Relaxed structures: F-43m ScPtSb(100) on R-3m AgInO2(01-12)

2 cells of ScPtSb(100) on 2 of AgInO2(01-12), with [001] along [2-1-10]; the film is strained by +3.8% and +3.4% in the plane and −3.3% along its normal. The learned potential PET-MAD placed the film on the substrate, for up to three pairs of terminations. DFT then relaxed up to 6 Å on each side of the interface, with the rest of the substrate held and the rest of the film rigid, and the same atoms of each slab alone.

The interface (18 Ag, 18 In, 36 O, 14 Pt, 14 Sb and 14 Sc atoms), relaxed in r2SCAN+rVV10:
114
Lattice="6.5509 0 0 0 6.5816 0 0 0 57.6" pbc="T T F"
O 3.275 2.051 6.513
O 6.55 2.051 6.513
Ag 0.001 0.081 7.206
Ag 3.276 0.081 7.206
In 1.637 3.17 7.152
In 4.913 3.17 7.152
O 0 4.594 7.615
O 3.275 4.594 7.615
O 1.638 2.88 9.284
O 4.913 2.88 9.284
In 0 4.196 9.787
In 3.276 4.196 9.787
Ag 1.64 0.893 9.871
Ag 4.916 0.893 9.871
O 1.638 5.473 10.402
O 4.913 5.473 10.402
O 0 3.678 11.915
O 3.276 3.678 11.915
Ag 0 1.691 12.511
Ag 3.276 1.691 12.511
In 1.638 4.982 12.511
In 4.913 4.982 12.511
O 0 6.286 13.107
O 3.276 6.286 13.107
O 1.638 4.493 14.632
O 4.913 4.493 14.632
Ag 1.638 2.506 15.228
Ag 4.913 2.506 15.228
In 0 5.797 15.228
In 3.276 5.797 15.228
O 1.638 0.519 15.824
O 4.913 0.519 15.824
O 0 5.309 17.349
O 3.276 5.309 17.349
In 1.638 0.031 17.945
In 4.913 0.031 17.945
Ag 0 3.321 17.945
Ag 3.276 3.321 17.945
O 0 1.334 18.541
O 3.276 1.334 18.541
O 1.638 6.123 20.066
O 4.913 6.123 20.066
In 0 0.846 20.662
In 3.276 0.846 20.662
Ag 1.638 4.136 20.662
Ag 4.913 4.136 20.662
O 1.638 2.15 21.258
O 4.913 2.15 21.258
O 0 0.357 22.783
O 3.276 0.357 22.783
In 1.638 1.661 23.379
In 4.913 1.661 23.379
Ag 0 4.952 23.379
Ag 3.276 4.952 23.379
O 0 2.964 23.975
O 3.276 2.964 23.975
O 1.62 1.143 25.468
O 4.929 1.114 25.482
In 3.279 2.423 26.066
In 6.546 2.458 26.07
Ag 4.876 5.69 26.154
Ag 1.667 5.751 26.155
O 1.647 3.756 26.791
O 4.902 3.687 26.872
O 3.204 1.685 28.031
O 0.078 1.745 28.126
Ag 6.527 6.229 28.558
In 1.623 3.026 28.815
In 4.918 2.765 28.886
Ag 2.922 6.312 29.035
O 6.513 4.323 29.566
O 3.26 3.307 30.087
Pt 4.915 0.548 30.767
Sc 0.069 5.135 31.449
Sc 3.215 2.345 31.809
Sb 3.09 5.536 31.805
Sb 0.076 2.152 31.871
Pt 4.891 3.871 33.348
Pt 1.619 0.573 33.434
Sb 6.519 5.518 34.827
Sb 3.236 2.232 34.89
Sc 6.492 2.227 34.89
Sc 3.26 5.513 34.872
Pt 4.873 0.58 36.409
Pt 1.597 3.87 36.409
Sc 3.235 2.225 37.941
Sb 6.511 2.225 37.941
Sb 3.235 5.516 37.941
Sc 6.511 5.516 37.941
Pt 1.597 0.58 39.474
Pt 4.873 3.87 39.474
Sb 3.235 2.225 41.006
Sc 6.511 2.225 41.006
Sc 3.235 5.516 41.006
Sb 6.511 5.516 41.006
Pt 4.873 0.58 42.539
Pt 1.597 3.87 42.539
Sc 3.235 2.225 44.071
Sb 6.511 2.225 44.071
Sb 3.235 5.516 44.071
Sc 6.511 5.516 44.071
Pt 1.597 0.58 45.603
Pt 4.873 3.87 45.603
Sb 3.237 2.224 47.106
Sc 6.512 2.231 47.143
Sc 3.241 5.517 47.141
Sb 6.516 5.517 47.107
Pt 4.878 0.582 48.645
Pt 1.601 3.875 48.649
Sc 3.275 2.259 50.1
Sc 6.484 5.483 50.103
Sb 6.407 2.337 50.295
Sb 3.352 5.408 50.291
Pt 1.603 0.584 51.156

The strained slab of F-43m ScPtSb(100) alone (14 Pt, 14 Sb and 14 Sc atoms), relaxed in r2SCAN+rVV10:
42
Lattice="6.5509 0 0 0 6.5816 0 0 0 33.6" pbc="T T F"
Pt 4.867 0.536 6.665
Sb 0.069 2.296 7.504
Sb 3.117 5.358 7.505
Sc 3.193 2.221 7.688
Sc 6.545 5.434 7.688
Pt 1.593 0.536 9.187
Pt 4.869 3.827 9.186
Sc 6.504 2.179 10.646
Sc 3.234 5.476 10.647
Sb 3.233 2.18 10.693
Sb 6.505 5.474 10.693
Pt 4.869 0.536 12.204
Pt 1.593 3.827 12.204
Sc 3.231 2.181 13.737
Sb 6.506 2.181 13.737
Sb 3.231 5.472 13.737
Sc 6.506 5.472 13.737
Pt 1.593 0.536 15.269
Pt 4.869 3.827 15.269
Sb 3.231 2.181 16.802
Sc 6.506 2.181 16.802
Sc 3.231 5.472 16.802
Sb 6.506 5.472 16.802
Pt 4.869 0.536 18.334
Pt 1.593 3.827 18.334
Sc 3.231 2.181 19.867
Sb 6.506 2.181 19.867
Sb 3.231 5.472 19.867
Sc 6.506 5.472 19.867
Pt 1.593 0.536 21.399
Pt 4.869 3.827 21.399
Sb 3.233 2.18 22.902
Sc 6.508 2.187 22.938
Sc 3.237 5.474 22.937
Sb 6.512 5.473 22.903
Pt 4.873 0.539 24.441
Pt 1.597 3.831 24.445
Sc 3.271 2.215 25.896
Sc 6.479 5.44 25.899
Sb 6.403 2.293 26.091
Sb 3.348 5.364 26.086
Pt 1.599 0.54 26.951
